Relaxed surfaces of ZrTaC2 (R-3m)

Miller indices refer to the conventional cell with roughly a = 3.2 Å, c = 15.8 Å. A slab's termination, or an adsorbate's site, needn't be the most stable one. Unless it was free, the lattice is the bulk crystal's, which may come from another functional.

A (10-14) slab (8 C, 4 Ta and 4 Zr atoms), relaxed in r2SCAN:
16
Lattice="3.23 0 0 0 6.4854 0 0 0 21.953" pbc="T T F"
C 0 3.367 7.511
Zr 1.615 1.652 7.591
C 0 6.449 7.556
Ta 1.615 4.908 7.71
C 1.615 1.592 9.818
C 1.615 4.945 9.752
Ta 0 0.058 9.875
Zr 0 3.238 9.874
C 0 0.067 12.135
Ta 1.615 1.602 12.078
Zr 1.615 4.907 12.079
C 0 3.2 12.201
Ta 0 3.237 14.243
Zr 0 0.008 14.362
C 1.615 1.696 14.397
C 1.615 4.778 14.442

A (10-14) slab with H added as an adsorbate (16 C, 1 H, 8 Ta and 8 Zr atoms), relaxed in r2SCAN with the first 16 atoms held:
33
Lattice="6.46 0 0 0 6.4854 0 0 0 21.953" pbc="T T F"
Zr 1.615 1.652 6.341
Zr 4.845 1.652 6.341
C 0 3.367 6.261
C 3.23 3.367 6.261
C 0 6.449 6.306
C 3.23 6.449 6.306
Ta 1.615 4.908 6.46
Ta 4.845 4.908 6.46
C 1.615 4.945 8.502
C 4.845 4.945 8.502
Ta 0 0.058 8.625
Ta 3.23 0.058 8.625
C 1.615 1.592 8.568
C 4.845 1.592 8.568
Zr 0 3.238 8.624
Zr 3.23 3.238 8.624
Ta 1.615 1.598 10.817
Ta 4.845 1.603 10.807
Zr 1.615 4.907 10.824
Zr 4.845 4.908 10.817
C 0.002 0.062 10.874
C 3.228 0.062 10.874
C 0.002 3.202 10.945
C 3.228 3.202 10.945
Ta 3.268 3.198 12.972
Ta 6.422 3.198 12.973
Zr 3.251 0.029 13.079
Zr 6.439 0.029 13.08
C 1.615 1.683 13.15
C 4.845 1.681 13.16
C 4.845 4.756 13.197
C 1.615 4.765 13.264
H 1.617 5.162 14.318

A (10-14) slab with S added as an adsorbate (16 C, 1 S, 8 Ta and 8 Zr atoms), relaxed in r2SCAN with the first 16 atoms held:
33
Lattice="6.46 0 0 0 6.4854 0 0 0 21.953" pbc="T T F"
Zr 1.615 1.652 6.341
Zr 4.845 1.652 6.341
C 0 3.367 6.261
C 3.23 3.367 6.261
C 0 6.449 6.306
C 3.23 6.449 6.306
Ta 1.615 4.908 6.46
Ta 4.845 4.908 6.46
C 1.615 4.945 8.502
C 4.845 4.945 8.502
Ta 0 0.058 8.625
Ta 3.23 0.058 8.625
C 1.615 1.592 8.568
C 4.845 1.592 8.568
Zr 0 3.238 8.624
Zr 3.23 3.238 8.624
Ta 1.615 1.59 10.832
Ta 4.845 1.602 10.799
Zr 4.845 4.921 10.828
C 0.004 0.06 10.897
C 3.226 0.06 10.897
C 3.232 3.198 10.94
C 6.458 3.198 10.941
Zr 1.615 4.908 10.869
Ta 3.277 3.182 12.967
Ta 6.413 3.182 12.967
C 1.615 1.696 13.112
C 1.615 4.747 13.141
Zr 3.233 0.009 13.173
Zr 6.457 0.009 13.173
C 4.845 1.666 13.179
C 4.845 4.738 13.177
S 1.616 5.215 14.889
